Relaxed structures: P4/mmm Ba2Nb5O9(001) on Pnma IrSi(101)

6 cells of Ba2Nb5O9(001) on 4 of IrSi(101), with [100] along [10-1]; the film is strained by +3.9% and +0.1% in the plane and −1.1% along its normal. The learned potential PET-MAD placed the film on the substrate, for up to three pairs of terminations. DFT then relaxed up to 6 Å on each side of the interface, with the rest of the substrate held and the rest of the film rigid, and the same atoms of each slab alone.

The interface (12 Ba, 48 Ir, 30 Nb, 54 O and 48 Si atoms), relaxed in r2SCAN+rVV10:
192
Lattice="0 8.3399 0 -12.9905 0 0 0 0 38.4" pbc="T T F"
Si -12.187 4.07 7.147
Si -8.939 4.07 7.147
Si -5.692 4.07 7.147
Si -2.444 4.07 7.147
Si -12.184 0.392 7.578
Si -8.936 0.392 7.578
Si -5.689 0.392 7.578
Si -2.441 0.392 7.578
Ir -10.56 2.258 7.743
Ir -7.312 2.258 7.743
Ir -4.065 2.258 7.743
Ir -0.817 2.258 7.743
Ir -12.183 6.362 7.883
Ir -8.935 6.362 7.883
Ir -5.688 6.362 7.883
Ir -2.44 6.362 7.883
Ir -10.559 8.289 9.437
Ir -7.312 8.289 9.437
Ir -4.064 8.289 9.437
Ir -0.816 8.289 9.437
Ir -12.183 4.035 9.517
Ir -8.935 4.035 9.517
Ir -5.687 4.035 9.517
Ir -2.44 4.035 9.517
Si -10.558 5.847 9.581
Si -7.31 5.847 9.581
Si -4.062 5.847 9.581
Si -0.815 5.847 9.581
Si -10.555 2.252 10.164
Si -7.308 2.252 10.164
Si -4.06 2.252 10.164
Si -0.812 2.252 10.164
Si -12.182 0.346 11.159
Si -8.934 0.346 11.159
Si -5.686 0.346 11.159
Si -2.439 0.346 11.159
Si -12.176 5.109 11.681
Si -8.929 5.109 11.681
Si -5.681 5.109 11.681
Si -2.434 5.109 11.681
Ir -12.179 2.663 11.91
Ir -8.931 2.663 11.91
Ir -5.683 2.663 11.91
Ir -2.436 2.663 11.91
Ir -10.555 6.856 11.86
Ir -7.307 6.856 11.86
Ir -4.059 6.856 11.86
Ir -0.812 6.856 11.86
Ir -10.525 4.603 13.541
Ir -7.272 4.611 13.538
Ir -4.088 4.605 13.548
Ir -12.206 0.427 13.636
Ir -8.911 0.393 13.603
Ir -5.663 0.385 13.611
Ir -2.45 0.408 13.632
Ir -0.853 4.638 13.589
Si -10.552 2.149 13.777
Si -7.294 2.161 13.762
Si -4.064 2.174 13.788
Si -0.828 2.184 13.805
Si -10.531 6.911 14.282
Si -7.28 6.918 14.298
Si -4.08 6.907 14.263
Si -0.836 6.949 14.397
Si -12.161 4.991 15.292
Si -8.897 5.02 15.287
Si -5.69 5.023 15.326
Si -2.486 5.016 15.329
Si -8.883 1.374 15.849
Si -5.695 1.357 15.88
Si -2.501 1.419 15.915
Si -12.154 1.46 15.913
Ir -10.409 3.208 15.938
Ir -7.267 3.211 15.939
Ir -4.181 3.207 15.978
Ir -0.885 3.25 15.987
Ir -12.067 7.316 16.045
Ir -8.896 7.288 16.03
Ir -5.648 7.281 16.073
Ir -2.625 7.313 16.091
Ir -0.849 0.855 17.535
Ir -10.454 0.895 17.6
Ir -7.294 0.906 17.641
Ir -4.143 0.907 17.699
Ir -12 5.005 17.718
Ir -8.843 5.012 17.788
Ir -5.758 5.013 17.844
Ir -2.662 5.016 17.777
Si -0.821 6.76 17.757
Si -10.498 6.886 17.93
Si -7.322 6.896 17.962
Si -4.116 6.901 18.047
Si -10.506 3.176 18.299
Si -7.356 3.177 18.339
Si -0.749 3.279 18.31
Si -4.102 3.174 18.382
Ba -5.926 0.871 20.801
Ba -1.74 0.984 20.753
Ba -10.184 0.926 20.956
Ba -1.517 5.186 21.017
Ba -10.157 5.149 21.069
Ba -5.794 5.095 21.12
O -11.878 2.964 21.335
O -7.564 2.986 21.312
O -3.318 3.164 21.313
O -7.615 7.121 21.306
O -11.933 7.156 21.318
O -3.318 7.224 21.297
Nb -3.633 2.981 23.142
O -1.227 3.029 23.148
Nb -12.31 3.085 23.128
Nb -7.937 3.072 23.142
Nb -3.639 7.178 23.141
Nb -12.317 7.286 23.133
Nb -7.946 7.26 23.141
O -12.169 0.914 23.207
O -7.848 0.912 23.17
O -3.522 0.992 23.153
O -9.845 3.046 23.182
O -5.545 3.052 23.207
O -12.201 5.081 23.171
O -7.832 5.079 23.194
O -3.535 5.175 23.207
O -9.859 7.201 23.178
O -5.557 7.223 23.182
O -1.233 7.215 23.164
O -12.041 3.007 25.104
O -7.697 2.992 25.113
O -3.362 3.06 25.11
O -12.045 7.163 25.102
O -7.702 7.178 25.112
O -3.38 7.256 25.11
Ba -5.69 0.943 25.204
Ba -10.021 0.967 25.2
Ba -1.361 0.964 25.201
Ba -10.021 5.133 25.201
Ba -5.684 5.113 25.217
Ba -1.357 5.131 25.206
O -12.114 0.947 27.082
O -7.783 0.947 27.082
O -3.453 0.947 27.082
O -9.947 3.031 27.091
O -5.617 3.031 27.091
O -1.287 3.031 27.091
O -12.114 5.117 27.082
O -7.783 5.117 27.082
O -3.453 5.117 27.082
O -9.947 7.201 27.091
O -5.617 7.201 27.091
O -1.287 7.201 27.091
Nb -12.107 3.032 27.22
Nb -7.777 3.032 27.22
Nb -3.447 3.032 27.22
Nb -12.107 7.202 27.22
Nb -7.777 7.202 27.22
Nb -3.447 7.202 27.22
O -9.945 0.947 29.147
O -5.615 0.947 29.147
O -1.285 0.947 29.147
O -9.945 5.117 29.147
O -5.615 5.117 29.147
O -1.285 5.117 29.147
Nb -12.107 0.943 29.232
Nb -7.777 0.943 29.232
Nb -3.447 0.943 29.232
Nb -9.96 3.031 29.244
Nb -5.63 3.031 29.244
Nb -1.3 3.031 29.244
Nb -12.107 5.113 29.232
Nb -7.777 5.113 29.232
Nb -3.447 5.113 29.232
Nb -9.96 7.201 29.244
Nb -5.63 7.201 29.244
Nb -1.3 7.201 29.244
Nb -12.097 3.04 31.153
Nb -7.766 3.04 31.153
Nb -3.436 3.04 31.153
Nb -12.097 7.21 31.153
Nb -7.766 7.21 31.153
Nb -3.436 7.21 31.153
O -12.118 0.95 31.287
O -7.787 0.95 31.287
O -3.457 0.95 31.287
O -9.956 3.033 31.267
O -5.626 3.033 31.267
O -1.296 3.033 31.267
O -12.118 5.12 31.287
O -7.787 5.12 31.287
O -3.457 5.12 31.287
O -9.956 7.203 31.267
O -5.626 7.203 31.267
O -1.296 7.203 31.267

The strained slab of P4/mmm Ba2Nb5O9(001) alone (12 Ba, 30 Nb and 54 O atoms), relaxed in r2SCAN+rVV10:
96
Lattice="0 8.3399 0 -12.9905 0 0 0 0 24" pbc="T T F"
O -12.104 3.052 6.966
O -7.774 3.052 6.966
O -3.443 3.052 6.966
O -12.104 7.222 6.966
O -7.774 7.222 6.966
O -3.443 7.222 6.966
Ba -9.935 0.966 7.136
Ba -5.605 0.966 7.136
Ba -1.275 0.966 7.136
Ba -9.935 5.136 7.136
Ba -5.605 5.136 7.136
Ba -1.275 5.136 7.136
O -12.103 0.967 8.894
O -7.773 0.967 8.894
O -3.442 0.967 8.894
Nb -12.102 3.051 8.896
O -9.937 3.051 8.884
Nb -7.772 3.051 8.896
O -5.607 3.051 8.884
Nb -3.442 3.051 8.896
O -1.277 3.051 8.884
O -12.103 5.137 8.894
O -7.773 5.137 8.894
O -3.442 5.137 8.894
Nb -12.102 7.222 8.896
O -9.937 7.221 8.884
Nb -7.772 7.222 8.896
O -5.607 7.221 8.884
Nb -3.442 7.222 8.896
O -1.277 7.221 8.884
O -12.1 3.053 10.863
O -7.77 3.053 10.863
O -3.44 3.053 10.863
O -12.1 7.223 10.863
O -7.77 7.223 10.863
O -3.44 7.223 10.863
Ba -9.939 0.967 11.021
Ba -5.609 0.967 11.021
Ba -1.278 0.967 11.021
Ba -9.939 5.137 11.021
Ba -5.609 5.137 11.021
Ba -1.278 5.137 11.021
O -12.107 0.968 12.848
O -7.777 0.968 12.848
O -3.447 0.968 12.848
O -12.107 5.138 12.848
O -7.777 5.138 12.848
O -3.447 5.138 12.848
O -9.941 3.052 12.857
O -5.611 3.052 12.857
O -1.281 3.052 12.857
O -9.941 7.222 12.857
O -5.611 7.222 12.857
O -1.281 7.222 12.857
Nb -12.101 3.053 12.986
Nb -7.771 3.053 12.986
Nb -3.44 3.053 12.986
Nb -12.101 7.223 12.986
Nb -7.771 7.223 12.986
Nb -3.44 7.223 12.986
O -9.939 0.968 14.913
O -5.609 0.968 14.913
O -1.279 0.968 14.913
O -9.939 5.138 14.913
O -5.609 5.138 14.913
O -1.279 5.138 14.913
Nb -12.101 0.964 14.998
Nb -7.771 0.964 14.998
Nb -3.441 0.964 14.998
Nb -9.954 3.052 15.01
Nb -5.624 3.052 15.01
Nb -1.294 3.052 15.01
Nb -12.101 5.134 14.998
Nb -7.771 5.134 14.998
Nb -3.441 5.134 14.998
Nb -9.954 7.222 15.01
Nb -5.624 7.222 15.01
Nb -1.294 7.222 15.01
Nb -12.091 3.061 16.919
Nb -7.76 3.061 16.919
Nb -3.43 3.061 16.919
Nb -12.091 7.231 16.919
Nb -7.76 7.231 16.919
Nb -3.43 7.231 16.919
O -9.95 3.054 17.033
O -5.62 3.054 17.033
O -1.29 3.054 17.033
O -9.95 7.224 17.033
O -5.62 7.224 17.033
O -1.29 7.224 17.033
O -12.112 0.971 17.053
O -7.781 0.971 17.053
O -3.451 0.971 17.053
O -12.112 5.141 17.053
O -7.781 5.141 17.053
O -3.451 5.141 17.053

The strained slab of P4/mmm Ba2Nb5O9(001) alone (12 Ba, 30 Nb and 54 O atoms), relaxed in r2SCAN+rVV10:
96
Lattice="0 8.3399 0 -12.9905 0 0 0 0 24" pbc="T T F"
O -8.966 1.055 6.988
O -4.635 1.055 6.987
O -0.305 1.056 6.986
O -11.127 3.141 6.971
O -6.798 3.141 6.97
O -2.468 3.141 6.969
O -8.964 5.225 6.988
O -4.634 5.225 6.987
O -0.304 5.225 6.987
O -11.127 7.311 6.97
O -6.798 7.311 6.971
O -2.468 7.311 6.969
Nb -11.12 1.058 7.081
Nb -6.79 1.058 7.081
Nb -2.458 1.058 7.079
Nb -11.124 5.228 7.08
Nb -6.795 5.228 7.081
Nb -2.466 5.228 7.079
Nb -8.962 1.056 9.01
Nb -4.635 1.056 9.009
Nb -0.307 1.056 9.009
Nb -11.128 3.141 9.012
Nb -6.796 3.138 9.011
Nb -2.466 3.14 9.01
Nb -8.963 5.226 9.011
Nb -4.629 5.226 9.009
Nb -0.301 5.226 9.008
Nb -11.128 7.308 9.011
Nb -6.795 7.311 9.012
Nb -2.467 7.309 9.01
O -8.962 3.141 9.081
O -4.631 3.141 9.081
O -0.302 3.141 9.08
O -8.962 7.311 9.082
O -4.631 7.311 9.08
O -0.302 7.311 9.081
Nb -11.128 1.056 11.011
Nb -6.796 1.056 11.01
Nb -2.466 1.056 11.011
Nb -11.128 5.226 11.01
Nb -6.796 5.226 11.011
Nb -2.468 5.226 11.011
O -11.128 3.14 11.143
O -6.796 3.141 11.143
O -2.467 3.141 11.142
O -11.128 7.311 11.142
O -6.796 7.311 11.143
O -2.467 7.311 11.142
O -8.963 1.056 11.154
O -4.632 1.056 11.153
O -0.302 1.056 11.153
O -8.962 5.226 11.154
O -4.632 5.226 11.154
O -0.302 5.226 11.153
Ba -8.96 3.143 12.983
Ba -4.63 3.143 12.983
Ba -0.3 3.143 12.983
Ba -8.96 7.313 12.983
Ba -4.63 7.313 12.983
Ba -0.3 7.313 12.983
O -11.13 1.054 13.136
O -6.8 1.054 13.136
O -2.469 1.054 13.136
O -11.13 5.224 13.136
O -6.8 5.224 13.136
O -2.469 5.224 13.136
Nb -11.122 1.055 15.1
O -8.963 1.057 15.115
Nb -6.792 1.055 15.1
O -4.633 1.057 15.115
Nb -2.462 1.055 15.1
O -0.303 1.057 15.115
O -11.12 3.138 15.104
O -6.79 3.138 15.104
O -2.46 3.138 15.104
Nb -11.122 5.225 15.1
O -8.963 5.227 15.115
Nb -6.792 5.225 15.1
O -4.633 5.227 15.115
Nb -2.462 5.225 15.1
O -0.303 5.227 15.115
O -11.12 7.308 15.104
O -6.79 7.308 15.104
O -2.46 7.308 15.104
Ba -8.947 3.142 16.871
Ba -4.617 3.142 16.871
Ba -0.287 3.142 16.871
Ba -8.947 7.312 16.871
Ba -4.617 7.312 16.871
Ba -0.287 7.312 16.871
O -11.14 1.05 17.049
O -6.81 1.05 17.049
O -2.48 1.05 17.049
O -11.14 5.22 17.049
O -6.81 5.22 17.049
O -2.48 5.22 17.049
